Relaxed structures: Fm-3m MgSe(100) on Fm-3m YN(100)

4 cells of MgSe(100) on 5 of YN(100), with [01-1] along [01-3]; the film is strained by +0.2% and +0.2% in the plane and +0.1% along its normal. The learned potential PET-MAD placed the film on the substrate, for up to three pairs of terminations. DFT then relaxed up to 6 Å on each side of the interface, with the rest of the substrate held and the rest of the film rigid, and the same atoms of each slab alone.

The interface (28 Mg, 50 N, 28 Se and 50 Y atoms), relaxed in r2SCAN+rVV10:
156
Lattice="3.4554 6.9108 0 -6.9108 3.4554 0 0 0 56" pbc="T T F"
Y -1.728 1.726 7.225
Y -5.183 5.181 7.225
Y -1.728 5.181 7.225
Y 1.728 5.181 7.225
Y -1.728 8.636 7.225
N -3.46 3.452 7.262
N -0.005 3.452 7.262
N -3.46 6.907 7.262
N -0.005 6.907 7.262
N 3.451 6.907 7.262
N -1.733 1.727 9.589
Y -6.907 3.456 9.607
Y -3.452 3.456 9.607
Y 0.003 3.456 9.607
N -5.188 5.182 9.589
N -1.733 5.182 9.589
N 1.723 5.182 9.589
Y -3.452 6.911 9.607
Y 0.003 6.911 9.607
N -1.733 8.638 9.589
N 0 0 12.06
Y -1.728 1.728 12.06
N -3.455 3.455 12.06
N 0 3.455 12.06
Y -5.183 5.183 12.06
Y -1.728 5.183 12.06
Y 1.728 5.183 12.06
N -3.455 6.911 12.06
N 0 6.911 12.06
Y -1.728 8.639 12.06
Y 0 0 14.503
N -1.728 1.728 14.503
Y -3.455 3.455 14.503
Y 0 3.455 14.503
N -5.183 5.183 14.503
N -1.728 5.183 14.503
N 1.728 5.183 14.503
Y -3.455 6.911 14.503
Y 0 6.911 14.503
N -1.728 8.639 14.503
N 0 0 16.946
Y -1.728 1.728 16.946
N -3.455 3.455 16.946
N 0 3.455 16.946
Y -5.183 5.183 16.946
Y -1.728 5.183 16.946
Y 1.728 5.183 16.946
N -3.455 6.911 16.946
N 0 6.911 16.946
Y -1.728 8.639 16.946
Y 0 0 19.39
N -1.728 1.728 19.39
Y -3.455 3.455 19.39
Y 0 3.455 19.39
N -5.183 5.183 19.39
N -1.728 5.183 19.39
N 1.728 5.183 19.39
Y -3.455 6.911 19.39
Y 0 6.911 19.39
N -1.728 8.639 19.39
N 0 0 21.833
Y -1.728 1.728 21.833
N -3.455 3.455 21.833
N 0 3.455 21.833
Y -5.183 5.183 21.833
Y -1.728 5.183 21.833
Y 1.728 5.183 21.833
N -3.455 6.911 21.833
N 0 6.911 21.833
Y -1.728 8.639 21.833
Y 0 0 24.276
N -1.728 1.728 24.276
Y -3.455 3.455 24.276
Y 0 3.455 24.276
N -5.183 5.183 24.276
N -1.728 5.183 24.276
N 1.728 5.183 24.276
Y -3.455 6.911 24.276
Y 0 6.911 24.276
N -1.728 8.639 24.276
N -0.031 0.016 26.742
Y -1.728 1.728 26.722
N -3.425 3.44 26.742
N -0.016 3.425 26.742
Y -5.198 5.178 26.718
Y -1.723 5.168 26.718
Y 1.723 5.198 26.717
N -3.455 6.911 26.732
N 0.015 6.941 26.742
Y -1.712 8.643 26.718
N -5.154 5.146 29.015
N -1.689 5.212 29.016
N 1.689 5.154 29.015
N -1.757 8.679 29.016
Y -3.455 6.91 29.056
Y -3.442 10.31 29.15
Y -3.471 3.511 29.151
Y 0.056 3.469 29.15
Y -0.056 6.896 29.15
N -1.729 1.727 29.412
Mg -1.731 1.726 31.527
Se 0.832 2.709 32.245
Se -2.722 4.292 32.245
Se 2.705 6.066 32.245
Se -0.85 7.648 32.245
Mg -5.19 3.444 32.558
Mg -0.011 5.178 32.558
Mg -3.465 6.906 32.598
Se -1.736 1.724 35.111
Mg 0.789 2.588 35.055
Se -5.192 3.451 35.135
Mg -2.602 4.248 35.056
Se -0.009 5.178 35.135
Mg 2.584 6.109 35.054
Se -3.464 6.906 35.135
Mg -0.806 7.768 35.055
Mg -1.738 1.722 37.833
Se 0.854 2.586 37.833
Mg -5.193 3.45 37.833
Se -2.601 4.314 37.833
Mg -0.01 5.178 37.833
Se 2.582 6.042 37.833
Mg -3.465 6.905 37.833
Se -0.874 7.769 37.833
Se -1.738 1.722 40.561
Mg 0.854 2.586 40.561
Se -5.193 3.45 40.561
Mg -2.601 4.314 40.561
Se -0.01 5.178 40.561
Mg 2.582 6.042 40.561
Se -3.465 6.905 40.561
Mg -0.874 7.769 40.561
Mg -1.738 1.722 43.289
Se 0.854 2.586 43.289
Mg -5.193 3.45 43.289
Se -2.601 4.314 43.289
Mg -0.01 5.178 43.289
Se 2.582 6.042 43.289
Mg -3.465 6.905 43.289
Se -0.874 7.769 43.289
Se -1.74 1.722 45.974
Se -5.195 3.45 45.974
Se -0.012 5.177 45.974
Se -3.467 6.905 45.974
Mg 0.856 2.59 46.078
Mg -2.6 4.318 46.078
Mg 2.583 6.045 46.078
Mg -0.872 7.773 46.078
Mg -1.733 1.724 48.601
Mg -5.188 3.452 48.601
Mg -0.005 5.179 48.601
Mg -3.46 6.907 48.601
Se 0.859 2.582 48.813
Se -2.597 4.31 48.813
Se 2.586 6.038 48.813
Se -0.869 7.765 48.813

The strained slab of Fm-3m MgSe(100) alone (28 Mg and 28 Se atoms), relaxed in r2SCAN+rVV10:
56
Lattice="3.4554 6.9108 0 -6.9108 3.4554 0 0 0 30.24" pbc="T T F"
Se 0.851 2.587 6.842
Se -2.604 4.315 6.842
Se 2.58 6.043 6.842
Se -0.876 7.77 6.842
Mg -1.74 1.724 7.078
Mg -5.196 3.452 7.078
Mg -0.012 5.179 7.078
Mg -3.468 6.907 7.078
Mg 0.853 2.587 9.6
Mg -2.603 4.315 9.6
Mg 2.58 6.042 9.6
Mg -0.875 7.77 9.6
Se -1.739 1.723 9.694
Se -5.195 3.45 9.694
Se -0.012 5.178 9.694
Se -3.467 6.906 9.694
Mg -1.737 1.722 12.393
Se 0.854 2.586 12.393
Mg -5.192 3.45 12.393
Se -2.601 4.314 12.393
Mg -0.009 5.178 12.393
Se 2.582 6.042 12.393
Mg -3.465 6.905 12.393
Se -0.873 7.769 12.393
Se -1.737 1.722 15.121
Mg 0.854 2.586 15.121
Se -5.192 3.45 15.121
Mg -2.601 4.314 15.121
Se -0.009 5.178 15.121
Mg 2.582 6.042 15.121
Se -3.465 6.905 15.121
Mg -0.873 7.769 15.121
Mg -1.737 1.722 17.849
Se 0.854 2.586 17.849
Mg -5.192 3.45 17.849
Se -2.601 4.314 17.849
Mg -0.009 5.178 17.849
Se 2.582 6.042 17.849
Mg -3.465 6.905 17.849
Se -0.873 7.769 17.849
Se -1.739 1.722 20.534
Se -5.195 3.449 20.534
Se -0.012 5.177 20.534
Se -3.467 6.905 20.534
Mg 0.856 2.59 20.639
Mg -2.599 4.317 20.639
Mg 2.584 6.045 20.639
Mg -0.872 7.773 20.639
Mg -1.732 1.724 23.161
Mg -5.188 3.451 23.161
Mg -0.005 5.179 23.161
Mg -3.46 6.907 23.161
Se 0.859 2.582 23.373
Se -2.596 4.31 23.373
Se 2.587 6.037 23.373
Se -0.869 7.765 23.373
